Relaxed crystal structures

Rh2B (R3m), no spin, relaxed in r2SCAN:
{"group": "R3m", "cell": {"a": 2.76, "c": 15.692}, "sites": [["B", "3a", 0, 0, 0], ["Rh", "3a", 0, 0, 0.2416], ["Rh", "3a", 0, 0, 0.4242]]}

WB2 (P63/mmc), relaxed in PBEsol:
{"group": "P6_3/mmc", "cell": {"a": 3, "c": 13.947}, "sites": [["W", "4f", "1/3", "2/3", 0.6355], ["B", "2b", 0, 0, 0.25], ["B", "2c", "1/3", "2/3", 0.25], ["B", "4f", "1/3", "2/3", 0.0233]]}

UReB3 (P63/mmc), relaxed in r2SCAN:
{"group": "P6_3/mmc", "cell": {"a": 5.068, "c": 5.099}, "sites": [["U", "2c", "1/3", "2/3", 0.25], ["Re", "2a", 0, 0, 0], ["B", "6h", 0.7801, 0.5602, 0.25]]}

WB2 (P63/mmc), no spin, relaxed in r2SCAN:
{"group": "P6_3/mmc", "cell": {"a": 2.924, "c": 7.721}, "sites": [["W", "2c", "1/3", "2/3", 0.25], ["B", "4f", "1/3", "2/3", 0.5405]]}
